Relaxed structures from a DFT study of interstitial O in amorphous In-Ga oxide (In:Ga = 1:2)

They can include metastable forms and reference structures, such as a clean host or a free molecule. Learned potentials proposed many of the starting structures, and made any amorphous part.

A periodic cell (Ga48In24O109), relaxed in r2SCAN:
181
Lattice="13.1128 0 0 0 13.1128 0 0 0 13.1128" pbc="T T T"
O 7.723 11.772 0.049
O 12.458 12.594 0.042
Ga 6.186 8.621 0.121
Ga 2.012 6.952 0.256
In 7.017 5.078 0.425
In 11.746 10.651 0.372
O 1.969 11.024 0.354
O 11.356 7.214 0.485
In 12.803 3.924 0.586
O 10.716 4.171 0.562
O 3.367 5.787 0.643
O 8.045 3.207 0.662
Ga 1.132 12.693 0.678
O 2.986 2.756 0.915
In 9.355 7.697 0.931
O 7.755 9.015 0.979
O 5.8 0.692 1.097
In 11.245 0.945 1.128
O 4.683 8.81 1.144
In 3.946 10.977 1.307
O 1.028 7.823 1.496
O 10.216 9.758 1.46
Ga 4.144 1.449 1.55
O 12.936 2.078 1.643
In 8.574 11.056 1.795
Ga 9.365 3.788 1.857
Ga 12.516 7.012 1.884
O 3.251 12.996 1.925
In 3.821 4.346 2.142
O 8.291 5.32 2.17
O 12.91 5.252 2.178
O 5.537 5.779 2.25
O 12.644 10.293 2.401
O 10.756 12.463 2.407
O 10.125 2.259 2.488
O 5.773 11.279 2.479
O 0.603 12.834 2.519
O 8.216 13.004 2.547
Ga 4.733 7.556 2.551
Ga 6.426 13.053 2.711
O 4.701 2.592 2.931
O 10.016 7.613 2.936
O 2.847 10.445 3.027
In 1.332 9.106 3.08
Ga 11.046 9.237 3.119
Ga 0.151 1.497 3.41
O 3.127 7.349 3.379
O 12.491 8.006 3.507
Ga 12.228 11.814 3.488
O 2.354 4.085 3.63
Ga 0.623 4.643 3.649
Ga 6.843 5.331 3.575
O 5.95 8.349 3.711
O 8.147 10.19 3.698
In 2.315 12.386 3.762
In 9.74 0.743 3.884
Ga 6.29 10.148 3.852
O 7.077 3.558 4.036
O 12.762 3.167 4.167
O 5.963 0.535 4.392
O 11.986 0.458 4.444
O 1.777 1.304 4.389
Ga 9.59 6.584 4.385
O 10.817 10.544 4.44
O 9.993 4.777 4.534
Ga 5.704 2.375 4.572
O 7.785 6.523 4.638
O 0.469 5.85 4.942
Ga 2.583 2.809 5.021
O 5.386 5.809 4.995
Ga 9.091 10.992 5.035
O 0.39 11.454 4.964
Ga 11.288 3.567 5.183
Ga 3.057 7.423 5.217
O 1.553 8.588 5.252
O 8.634 12.738 5.271
Ga 6.252 7.451 5.394
O 10.024 2.244 5.458
O 6.092 10.807 5.533
O 4.303 3.172 5.586
In 12.662 7.565 5.599
O 2.963 11.76 5.572
In 8.413 3.497 5.655
O 10.489 7.516 5.724
O 4.552 8.254 5.97
Ga 7.03 0.134 6.227
O 6.834 2.064 6.282
Ga 4.346 4.962 6.258
O 2.768 5.928 6.266
Ga 4.567 11.411 6.298
In 12.782 12.865 6.353
O 1.693 3.475 6.524
In 1.558 10.292 6.456
O 12.108 4.283 6.638
Ga 0.941 5.173 6.624
O 9.142 10.245 6.748
O 7.201 7.9 6.944
Ga 10.513 8.953 6.923
O 12.328 9.084 7.041
O 7.678 4.669 7.138
O 5.291 12.888 7.103
O 0.046 6.555 7.462
O 10.979 12.769 7.506
O 12.939 1.387 7.604
O 3.578 10.334 7.566
Ga 4.71 8.788 7.728
O 2.837 1.194 7.804
O 7.886 12.579 7.793
O 4.964 4.761 7.94
Ga 7.751 9.448 7.915
O 0.938 11.673 7.9
Ga 1.12 2.574 8.044
In 8.429 6.37 7.952
In 6.346 3.222 8.135
O 9.466 8.168 8.301
Ga 11.7 4.371 8.399
O 6.036 9.867 8.433
Ga 9.544 11.805 8.366
Ga 4.336 0.469 8.514
O 1.586 9.026 8.559
Ga 11.447 1.001 8.723
O 9.994 5.089 8.741
O 4.376 7.3 8.664
Ga 0.135 7.887 8.716
O 8.142 2.369 8.786
O 0.386 4.101 8.889
O 10.951 10.551 8.984
O 2.449 1.918 9.102
O 11.015 2.724 9.088
Ga 2.517 10.696 9.187
O 5.574 1.547 9.311
Ga 9.36 3.47 9.439
O 8.541 10.362 9.399
Ga 5.388 5.826 9.485
In 12.746 11.334 9.495
In 7.494 0.53 9.557
O 7.177 6.618 9.674
O 9.545 0.01 9.846
Ga 10.184 9.055 9.821
O 3.738 12.3 9.782
O 11.823 8.165 9.897
O 1.005 6.798 10.136
In 2.926 7.691 10.145
O 12.142 0.094 10.222
O 6.062 4.084 10.154
O 3.642 9.662 10.269
In 5.408 10.613 10.339
O 1.315 10.987 10.627
In 0.834 4.731 10.836
O 6.725 12.125 10.8
O 4.289 6.271 10.932
O 11.708 5.349 11.096
Ga 5.562 2.661 11.204
O 9.195 3.605 11.254
O 2.799 3.96 11.304
Ga 7.751 7.284 11.29
O 9.2 8.53 11.334
Ga 10.672 12.906 11.327
O 6.551 9.294 11.539
In 8.31 10.586 11.542
Ga 3.473 12.965 11.542
O 7.049 1.458 11.691
O 4.162 1.575 11.748
In 12.43 7.304 11.716
O 10.34 11.193 11.917
O 0.519 3.005 12.081
Ga 10.229 4.944 12.06
Ga 1.467 9.877 12.129
Ga 4.034 5.005 12.172
O 2.387 8.279 12.164
Ga 2.332 2.413 12.298
O 12.829 9.341 12.309
O 1.973 0.516 12.405
Ga 8.605 2.227 12.369
O 10.049 1.084 12.531
O 8.857 6.131 12.495
O 4.662 11.845 12.494
O 6.461 6.888 12.626
Ga 6.348 12.882 12.615
O 0.665 5.848 12.719
O 5.403 3.936 12.788

A periodic cell (Ga48In24O109), relaxed in HSE06:
181
Lattice="13.1128 0 0 0 13.1128 0 0 0 13.1128" pbc="T T T"
O 7.704 11.724 0.036
O 12.425 12.585 0.034
Ga 6.19 8.612 0.123
Ga 2.015 6.959 0.263
O 1.982 11.052 0.325
In 7.007 5.083 0.424
In 11.718 10.644 0.368
O 11.366 7.243 0.494
O 8.041 3.225 0.628
In 12.779 3.925 0.597
O 10.707 4.188 0.576
O 3.355 5.774 0.642
Ga 1.088 12.684 0.645
O 3.021 2.747 0.919
In 9.368 7.685 0.946
O 7.755 8.97 0.997
O 5.83 0.691 1.105
In 11.224 0.947 1.126
O 4.699 8.813 1.152
In 3.948 10.997 1.32
O 1.046 7.825 1.514
O 10.2 9.769 1.47
Ga 4.178 1.452 1.574
O 12.893 2.087 1.65
Ga 9.342 3.779 1.844
In 8.503 10.984 1.787
Ga 12.529 7.025 1.885
O 3.341 12.994 2
In 3.813 4.348 2.146
O 8.267 5.303 2.164
O 12.933 5.265 2.162
O 5.521 5.782 2.259
O 12.634 10.303 2.386
O 10.791 12.502 2.427
O 10.072 2.242 2.469
O 5.788 11.261 2.486
O 0.63 12.85 2.492
Ga 4.735 7.563 2.562
O 8.228 12.93 2.551
Ga 6.442 13.037 2.715
O 4.723 2.62 2.928
O 10.03 7.607 2.933
O 2.816 10.459 2.998
In 1.319 9.123 3.083
Ga 11.045 9.249 3.118
Ga 0.15 1.506 3.406
O 3.135 7.364 3.39
O 12.495 8.024 3.505
Ga 12.247 11.828 3.474
O 2.348 4.09 3.624
Ga 0.62 4.654 3.644
Ga 6.834 5.335 3.575
O 5.937 8.349 3.734
O 8.138 10.171 3.717
In 2.315 12.396 3.76
In 9.742 0.727 3.872
Ga 6.286 10.141 3.873
O 7.073 3.572 4.055
O 12.754 3.183 4.153
O 12.008 0.47 4.449
O 5.996 0.553 4.386
O 1.781 1.319 4.371
Ga 9.589 6.582 4.38
O 10.812 10.551 4.431
O 9.987 4.779 4.544
Ga 5.705 2.384 4.572
O 7.785 6.532 4.62
O 0.462 5.863 4.932
O 0.397 11.466 4.94
Ga 2.573 2.819 5.021
O 5.401 5.808 5.004
Ga 9.093 10.992 5.03
Ga 11.284 3.57 5.178
Ga 3.057 7.437 5.22
O 1.556 8.608 5.254
O 8.637 12.737 5.265
O 10.015 2.25 5.428
Ga 6.257 7.445 5.404
O 6.078 10.799 5.543
O 2.973 11.733 5.55
O 4.294 3.177 5.575
In 8.414 3.498 5.648
In 12.67 7.58 5.597
O 10.504 7.51 5.701
O 4.553 8.239 5.993
Ga 7.041 0.15 6.231
O 2.775 5.925 6.244
O 6.835 2.073 6.292
Ga 4.351 4.961 6.252
Ga 4.566 11.417 6.304
In 12.76 12.859 6.343
In 1.563 10.315 6.447
O 1.681 3.487 6.523
O 12.106 4.29 6.632
Ga 0.95 5.19 6.602
O 9.138 10.225 6.734
O 7.217 7.881 6.949
Ga 10.496 8.928 6.903
O 12.303 9.07 7.042
O 5.294 12.888 7.105
O 7.731 4.645 7.163
O 0.081 6.571 7.448
O 10.974 12.762 7.517
O 12.93 1.39 7.585
O 3.579 10.346 7.579
Ga 4.693 8.781 7.743
O 2.865 1.216 7.825
O 0.869 11.694 7.834
O 7.895 12.591 7.79
O 5.004 4.774 7.918
Ga 7.75 9.442 7.901
Ga 1.089 2.592 8.04
In 8.428 6.359 7.977
In 6.356 3.217 8.14
O 9.476 8.152 8.295
Ga 11.689 4.356 8.386
O 6.035 9.84 8.439
Ga 9.544 11.802 8.382
Ga 4.343 0.455 8.526
O 1.575 9.058 8.535
Ga 11.46 0.998 8.711
O 4.363 7.295 8.68
Ga 0.152 7.888 8.714
O 8.126 2.368 8.83
O 10.004 5.088 8.762
O 0.355 4.094 8.918
O 10.952 10.557 9.022
O 2.417 1.912 9.067
O 10.996 2.711 9.057
Ga 2.541 10.657 9.209
O 5.585 1.534 9.309
Ga 9.36 3.469 9.44
O 8.534 10.358 9.374
Ga 5.389 5.816 9.486
In 12.754 11.347 9.459
In 7.488 0.517 9.556
O 7.179 6.601 9.687
Ga 10.204 9.036 9.805
O 3.735 12.289 9.797
O 11.844 8.156 9.902
O 9.52 13.095 9.866
O 6.037 4.069 10.142
O 1.03 6.801 10.125
O 12.127 0.084 10.211
In 2.942 7.67 10.176
O 3.668 9.636 10.275
In 5.426 10.591 10.335
O 1.306 10.963 10.6
In 0.822 4.739 10.85
O 6.714 12.114 10.795
O 4.299 6.258 10.939
O 11.711 5.364 11.133
Ga 5.566 2.651 11.203
O 9.212 3.606 11.254
O 2.78 3.971 11.318
Ga 7.756 7.292 11.292
O 9.195 8.537 11.305
Ga 10.668 12.9 11.327
O 6.565 9.291 11.548
In 8.319 10.591 11.509
Ga 3.478 12.972 11.553
O 7.046 1.445 11.695
O 4.148 1.586 11.726
In 12.433 7.312 11.724
O 10.322 11.2 11.931
O 0.526 3.029 12.113
Ga 10.224 4.951 12.07
Ga 1.456 9.885 12.13
Ga 4.03 4.995 12.177
O 2.381 8.289 12.169
Ga 2.335 2.422 12.313
O 12.827 9.347 12.326
O 1.981 0.526 12.427
Ga 8.603 2.227 12.353
O 10.048 1.088 12.526
O 8.867 6.149 12.504
O 4.662 11.866 12.515
O 6.47 6.886 12.624
Ga 6.355 12.867 12.622
O 0.666 5.88 12.71
O 5.413 3.943 12.772

A periodic cell (Ga48In24O109, charge -1, net moment 1 μB), relaxed in r2SCAN:
181
Lattice="13.1128 0 0 0 13.1128 0 0 0 13.1128" pbc="T T T"
Ga 6.297 8.469 0.097
O 7.505 11.752 0.053
O 10.967 4.029 0.169
Ga 1.969 6.881 0.225
O 5.206 4.098 0.342
O 1.847 10.984 0.42
O 8.161 3.313 0.521
In 11.607 10.805 0.452
In 13.013 4.03 0.566
Ga 1.146 12.682 0.685
In 6.964 5.042 0.773
O 11.204 7.299 0.837
O 2.944 2.61 0.932
In 11.307 1.057 0.983
O 4.763 8.659 1.107
O 5.766 0.678 1.159
O 7.678 8.986 1.17
O 3.292 6.204 1.306
In 9.196 7.602 1.326
In 3.905 10.775 1.279
Ga 9.63 3.881 1.53
O 0.989 7.899 1.468
O 10.127 9.807 1.532
Ga 4.097 1.344 1.647
O 13.027 2.166 1.555
In 8.387 10.965 1.784
O 3.191 12.879 1.847
O 8.756 5.509 1.873
In 3.827 4.308 1.984
Ga 12.57 7.054 1.989
O 12.981 5.283 2.224
O 10.183 2.347 2.342
O 10.816 12.573 2.254
O 5.619 5.8 2.442
O 12.603 10.298 2.402
Ga 4.447 7.413 2.489
O 5.712 11.216 2.492
O 0.583 12.893 2.478
O 8.208 12.956 2.512
Ga 6.411 12.965 2.692
O 2.828 10.387 3.027
O 4.505 2.515 3.072
In 1.365 8.998 3.208
Ga 11.055 9.327 3.156
Ga 0.187 1.564 3.344
O 9.885 7.831 3.289
Ga 12.21 11.88 3.404
O 2.41 4.166 3.579
O 12.467 8.011 3.615
In 9.755 0.765 3.746
Ga 0.683 4.7 3.737
O 3.022 7.476 3.656
In 2.266 12.333 3.733
O 8.018 10.202 3.767
O 5.696 8.355 3.857
Ga 6.169 10.122 3.922
O 7 3.586 3.975
Ga 6.481 5.333 3.995
O 12.778 3.212 4.156
O 11.967 0.545 4.338
O 1.841 1.327 4.268
O 5.895 0.464 4.352
O 10.753 10.719 4.369
Ga 9.503 6.562 4.518
Ga 5.692 2.311 4.558
O 10.022 4.79 4.618
O 7.675 6.522 4.668
Ga 2.715 2.83 4.848
O 0.351 11.525 4.85
Ga 9.046 11.044 5.009
O 0.494 5.831 5.093
O 8.611 12.797 5.197
Ga 11.359 3.583 5.272
O 5.256 5.856 5.298
O 10.077 2.235 5.37
O 1.477 8.589 5.444
In 8.466 3.47 5.514
Ga 2.997 7.468 5.48
Ga 6.14 7.567 5.528
O 6.019 10.978 5.57
O 2.871 11.708 5.56
O 4.374 3.178 5.684
In 12.585 7.507 5.703
O 6.879 1.961 6.126
O 10.279 7.265 6.059
Ga 6.907 13.071 6.092
In 12.652 12.936 6.236
O 4.497 8.232 6.293
O 1.787 3.427 6.367
Ga 4.425 11.365 6.384
Ga 4.229 4.92 6.529
In 1.324 10.384 6.468
O 2.717 5.955 6.562
O 12.14 9.27 6.684
O 9.071 10.278 6.73
O 12.158 4.266 6.765
Ga 0.912 5.098 6.824
Ga 10.398 8.958 6.905
O 7.687 4.613 7.023
O 7.262 7.911 6.971
O 5.034 12.955 7.102
O 10.877 12.843 7.411
O 12.928 1.478 7.485
O 13.08 6.614 7.572
O 3.418 10.26 7.58
In 8.624 6.366 7.731
O 0.758 11.947 7.716
O 7.767 12.54 7.701
In 6.327 3.063 7.823
Ga 1.325 2.433 7.876
Ga 7.719 9.459 7.99
O 5.051 4.615 8.143
Ga 4.583 8.726 8.086
Ga 9.514 11.831 8.291
O 9.444 8.245 8.386
Ga 4.057 0.483 8.512
O 5.997 9.823 8.536
Ga 11.509 0.986 8.64
O 2.634 1.521 8.648
Ga 11.831 4.344 8.591
O 9.996 5.015 8.567
O 1.046 9.473 8.598
O 7.993 2.335 8.75
O 0.763 4.072 8.708
O 4.533 7.059 8.917
Ga 0.219 7.841 8.902
O 10.994 2.67 9.037
O 11.007 10.612 8.986
O 5.482 1.536 9.177
Ga 9.308 3.423 9.177
Ga 2.53 10.568 9.245
O 8.544 10.467 9.37
In 12.878 11.296 9.418
In 7.424 0.443 9.486
Ga 5.734 5.764 9.598
O 7.492 6.445 9.675
O 3.688 12.138 9.73
O 9.488 0.025 9.76
Ga 10.256 9.159 9.817
O 1.371 6.853 9.921
O 3.734 9.34 9.943
O 11.824 8.081 9.985
O 12.141 0.054 10.142
O 11.997 4.909 10.436
In 5.347 10.533 10.49
In 3.248 7.424 10.587
O 5.881 4.116 10.671
In 1 4.94 10.695
O 1.447 11.027 10.739
O 6.662 12.095 10.775
Ga 5.319 2.282 10.9
O 9.169 3.611 11.016
O 3.599 3.072 11.204
Ga 8.329 7.1 11.205
Ga 10.635 12.944 11.219
O 9.275 8.731 11.336
O 5.027 6.448 11.438
In 8.247 10.654 11.524
O 7.091 1.47 11.557
Ga 10.571 4.646 11.568
O 6.551 9.233 11.577
Ga 3.348 12.589 11.562
O 4.681 0.768 11.841
O 2.82 5.611 11.781
O 9.933 6.329 11.762
Ga 4.444 4.65 11.887
O 0.876 3.292 12.015
In 11.872 7.439 11.97
O 10.234 11.329 11.977
Ga 8.591 2.293 12.189
Ga 1.29 9.843 12.227
O 1.996 0.47 12.338
Ga 2.375 2.288 12.322
O 2.363 8.356 12.257
O 12.622 9.427 12.332
O 10.08 1.19 12.394
O 4.431 11.316 12.39
Ga 6.243 12.999 12.534
O 0.345 6.032 12.639
O 7.283 6.826 12.778
O 12.497 12.66 13.088

A periodic cell (Ga48In24O109, charge -1, net moment 1 μB), relaxed in HSE06:
181
Lattice="13.1128 0 0 0 13.1128 0 0 0 13.1128" pbc="T T T"
O 7.511 11.733 0.044
Ga 6.303 8.457 0.102
O 10.956 4.044 0.164
Ga 1.962 6.876 0.224
O 5.202 4.122 0.348
In 11.563 10.798 0.447
O 1.861 11.016 0.378
O 8.151 3.341 0.488
In 12.988 4.04 0.566
Ga 1.072 12.663 0.636
In 6.955 5.059 0.761
O 11.194 7.307 0.845
O 2.969 2.59 0.95
In 11.28 1.072 0.98
O 4.774 8.655 1.117
O 5.806 0.684 1.164
O 7.676 8.942 1.195
O 3.273 6.191 1.314
In 3.919 10.793 1.294
In 9.203 7.597 1.373
O 12.989 2.176 1.549
Ga 9.611 3.885 1.511
O 0.99 7.89 1.475
O 10.102 9.819 1.55
Ga 4.136 1.342 1.668
In 8.335 10.927 1.79
O 8.742 5.512 1.86
O 3.308 12.858 1.933
In 3.822 4.304 1.982
Ga 12.563 7.066 1.993
O 12.986 5.295 2.213
O 10.139 2.345 2.321
O 10.836 12.614 2.267
O 5.621 5.812 2.441
O 12.578 10.322 2.377
O 0.612 12.906 2.441
Ga 4.452 7.411 2.489
O 5.746 11.199 2.501
O 8.218 12.911 2.523
Ga 6.424 12.959 2.698
O 2.792 10.385 2.988
O 4.536 2.541 3.063
In 1.387 8.967 3.21
Ga 11.061 9.351 3.159
Ga 0.192 1.57 3.33
O 9.922 7.826 3.309
Ga 12.227 11.896 3.388
O 2.4 4.159 3.569
O 12.488 8.038 3.611
In 9.758 0.758 3.735
Ga 0.679 4.706 3.728
O 3.04 7.48 3.666
In 2.27 12.332 3.719
O 8.024 10.191 3.788
O 5.692 8.364 3.893
Ga 6.18 10.123 3.95
O 7.001 3.605 3.997
Ga 6.486 5.35 3.988
O 12.772 3.221 4.139
O 1.843 1.332 4.249
O 11.991 0.553 4.334
O 5.925 0.485 4.35
O 10.759 10.739 4.365
Ga 9.507 6.568 4.541
Ga 5.693 2.325 4.559
O 10.022 4.797 4.628
O 7.681 6.531 4.665
Ga 2.697 2.834 4.847
O 0.362 11.54 4.835
Ga 9.056 11.05 5.011
O 0.473 5.83 5.086
O 8.621 12.801 5.193
O 10.069 2.245 5.335
Ga 11.359 3.586 5.262
O 5.272 5.855 5.304
O 1.492 8.594 5.441
In 8.47 3.478 5.506
Ga 3.007 7.466 5.489
Ga 6.145 7.561 5.546
O 2.885 11.672 5.528
O 6.015 11.005 5.577
O 4.358 3.18 5.67
In 12.6 7.521 5.7
O 6.874 1.974 6.132
O 10.282 7.256 6.075
Ga 6.919 13.085 6.084
In 12.643 12.927 6.224
O 4.498 8.21 6.326
O 1.773 3.425 6.364
In 1.349 10.392 6.448
Ga 4.424 11.385 6.395
Ga 4.235 4.913 6.514
O 2.72 5.938 6.538
O 12.126 9.265 6.668
O 9.07 10.268 6.726
O 12.157 4.254 6.763
Ga 0.901 5.096 6.813
Ga 10.391 8.949 6.905
O 7.734 4.595 7.043
O 7.272 7.898 6.984
O 5.014 12.967 7.117
O 10.884 12.827 7.415
O 12.939 1.454 7.485
O 13.097 6.623 7.554
O 3.437 10.276 7.595
O 0.74 11.928 7.689
O 7.77 12.558 7.695
In 6.341 3.059 7.827
In 8.634 6.358 7.754
Ga 1.32 2.433 7.873
Ga 7.724 9.449 7.997
O 5.084 4.621 8.115
Ga 4.588 8.725 8.106
Ga 9.51 11.828 8.295
O 9.448 8.24 8.391
Ga 4.049 0.482 8.536
Ga 11.52 0.973 8.632
O 2.632 1.526 8.635
Ga 11.835 4.318 8.589
O 10.007 5.01 8.58
O 1.066 9.455 8.557
O 6.007 9.799 8.567
O 0.759 4.066 8.708
O 7.975 2.339 8.787
Ga 0.228 7.838 8.895
O 10.981 2.651 9.001
O 4.532 7.058 8.951
O 11.003 10.601 8.991
O 5.479 1.537 9.186
Ga 9.309 3.418 9.168
Ga 2.523 10.556 9.251
O 8.54 10.473 9.358
In 12.866 11.289 9.381
In 7.419 0.434 9.483
Ga 5.731 5.757 9.587
O 7.488 6.433 9.685
O 9.476 0.012 9.763
Ga 10.27 9.142 9.817
O 3.66 12.142 9.762
O 1.368 6.84 9.912
O 11.847 8.089 10
O 3.734 9.341 9.952
O 12.129 0.035 10.13
O 12.007 4.861 10.433
In 5.343 10.528 10.511
In 3.223 7.431 10.584
O 5.843 4.131 10.664
In 0.997 4.941 10.697
O 1.389 10.979 10.708
O 6.655 12.095 10.772
Ga 5.322 2.276 10.906
O 9.186 3.607 11.005
O 3.604 3.047 11.235
Ga 8.337 7.094 11.209
Ga 10.629 12.938 11.216
O 9.259 8.732 11.313
O 5.004 6.469 11.484
In 8.244 10.654 11.505
O 7.093 1.473 11.555
Ga 10.575 4.651 11.556
O 6.55 9.252 11.601
Ga 3.371 12.597 11.597
O 9.958 6.34 11.732
O 2.843 5.62 11.751
O 4.701 0.762 11.86
Ga 4.431 4.637 11.892
O 0.898 3.321 12.048
In 11.878 7.446 11.985
O 10.217 11.326 11.968
Ga 8.592 2.302 12.176
O 2.334 8.35 12.25
Ga 1.27 9.842 12.229
O 2.005 0.468 12.363
O 10.074 1.191 12.386
Ga 2.373 2.289 12.354
O 12.608 9.421 12.372
O 4.435 11.309 12.406
Ga 6.268 13.002 12.541
O 0.337 6.041 12.63
O 7.274 6.817 12.757
O 12.441 12.656 13.07

A periodic cell (Ga48In24O109, charge -2), relaxed in r2SCAN:
181
Lattice="13.1128 0 0 0 13.1128 0 0 0 13.1128" pbc="T T T"
O 7.538 11.78 0.049
Ga 6.321 8.486 0.111
O 10.939 4.014 0.17
Ga 1.955 6.809 0.186
O 5.186 4.129 0.297
O 1.854 10.978 0.406
O 8.146 3.31 0.513
In 11.615 10.807 0.453
In 12.986 4.029 0.561
In 6.95 5.047 0.738
Ga 1.16 12.68 0.682
O 2.941 2.608 0.92
O 11.147 7.328 0.856
In 11.312 1.06 0.988
O 4.768 8.66 1.095
O 5.76 0.673 1.164
O 7.658 9.045 1.214
O 3.288 6.218 1.341
In 9.135 7.599 1.342
In 3.905 10.77 1.278
Ga 9.607 3.877 1.536
O 0.984 7.854 1.454
O 10.128 9.823 1.531
Ga 4.089 1.344 1.64
O 13.016 2.172 1.573
In 8.412 11.002 1.789
O 3.178 12.88 1.846
O 8.727 5.486 1.907
In 3.824 4.309 1.954
Ga 12.546 7.039 1.959
O 12.923 5.265 2.236
O 10.171 2.345 2.344
O 10.805 12.575 2.252
O 5.631 5.797 2.432
O 12.604 10.295 2.402
Ga 4.442 7.403 2.472
O 5.692 11.229 2.505
O 0.577 12.893 2.475
O 8.195 12.983 2.524
Ga 6.398 12.973 2.705
O 2.807 10.382 3.012
O 4.51 2.521 3.059
Ga 11.047 9.321 3.147
In 1.363 8.968 3.183
O 9.851 7.848 3.298
Ga 0.185 1.562 3.351
Ga 12.204 11.877 3.401
O 2.387 4.153 3.549
O 12.452 7.999 3.597
Ga 0.664 4.697 3.731
O 3.031 7.494 3.657
In 2.256 12.322 3.735
In 9.749 0.777 3.754
O 5.718 8.348 3.838
O 8.021 10.233 3.768
Ga 6.175 10.118 3.913
O 7 3.585 3.995
Ga 6.49 5.336 3.984
O 12.772 3.204 4.173
O 11.956 0.544 4.336
O 1.839 1.323 4.273
O 5.889 0.476 4.367
O 10.749 10.727 4.357
Ga 9.507 6.564 4.523
Ga 5.679 2.324 4.569
O 10.017 4.791 4.641
O 7.681 6.516 4.68
Ga 2.703 2.842 4.839
O 0.353 11.534 4.843
Ga 9.047 11.061 5.016
O 0.488 5.827 5.09
O 8.607 12.813 5.21
Ga 11.354 3.587 5.286
O 5.264 5.864 5.294
O 10.07 2.242 5.385
O 1.478 8.591 5.434
In 8.453 3.47 5.545
Ga 3.009 7.481 5.477
Ga 6.149 7.573 5.521
O 6.018 10.964 5.567
O 2.875 11.681 5.556
O 4.358 3.196 5.668
In 12.595 7.515 5.696
O 10.297 7.272 6.054
Ga 6.9 13.091 6.111
O 6.853 1.975 6.156
In 12.646 12.934 6.231
O 4.508 8.269 6.263
O 1.78 3.431 6.362
Ga 4.428 11.343 6.388
Ga 4.245 4.935 6.539
O 2.723 5.959 6.54
In 1.315 10.378 6.468
O 12.145 9.298 6.64
O 9.079 10.285 6.73
O 12.165 4.271 6.772
Ga 0.919 5.106 6.826
Ga 10.411 8.968 6.897
O 7.28 7.92 6.962
O 7.684 4.621 7.05
O 5.033 12.936 7.104
O 10.871 12.844 7.409
O 12.931 1.478 7.479
O 13.103 6.631 7.565
O 3.419 10.252 7.599
In 8.637 6.369 7.745
O 0.736 11.943 7.703
O 7.765 12.537 7.71
Ga 1.331 2.436 7.873
In 6.326 3.079 7.881
Ga 7.72 9.463 7.986
Ga 4.588 8.718 8.077
O 5.039 4.618 8.156
Ga 9.514 11.828 8.294
O 9.47 8.247 8.377
Ga 4.063 0.465 8.52
O 5.999 9.827 8.532
Ga 11.521 0.977 8.637
O 2.635 1.5 8.623
Ga 11.847 4.322 8.597
O 10.01 4.999 8.551
O 1.05 9.465 8.59
O 8.016 2.313 8.73
O 0.773 4.066 8.712
O 4.539 7.058 8.845
Ga 0.267 7.815 8.93
O 10.998 2.654 9.037
O 11.014 10.608 8.976
O 5.483 1.516 9.19
Ga 9.314 3.417 9.172
Ga 2.542 10.524 9.274
O 8.549 10.46 9.368
In 12.887 11.281 9.415
In 7.423 0.44 9.5
Ga 5.752 5.8 9.631
O 7.534 6.459 9.673
O 3.686 12.127 9.745
O 9.489 0.009 9.77
Ga 10.281 9.149 9.81
O 1.429 6.821 9.914
O 11.856 8.083 9.989
O 3.745 9.311 9.979
O 12.151 0.044 10.137
O 12.004 4.88 10.426
In 5.355 10.511 10.498
O 5.922 4.068 10.643
In 3.317 7.351 10.63
In 1.002 4.927 10.732
O 1.435 10.997 10.739
O 6.66 12.081 10.776
Ga 5.308 2.309 10.908
O 9.177 3.602 11.009
O 3.581 3.098 11.183
Ga 8.341 7.111 11.213
Ga 10.648 12.947 11.221
O 5.08 6.411 11.32
O 9.309 8.736 11.338
In 8.265 10.662 11.523
O 7.113 1.446 11.558
Ga 10.582 4.636 11.562
O 6.588 9.233 11.585
Ga 3.372 12.603 11.571
O 9.95 6.32 11.723
O 4.693 0.788 11.849
Ga 4.403 4.73 11.846
O 2.688 5.543 11.915
O 0.807 3.233 12.014
In 11.832 7.451 11.987
O 10.25 11.332 11.976
Ga 8.598 2.291 12.187
Ga 1.296 9.811 12.231
O 2.012 0.474 12.337
Ga 2.361 2.312 12.308
O 2.353 8.323 12.255
O 12.62 9.423 12.346
O 10.094 1.192 12.394
O 4.454 11.33 12.402
Ga 6.256 13.005 12.534
O 0.23 6.03 12.666
O 7.412 6.877 12.867
O 12.506 12.664 13.091
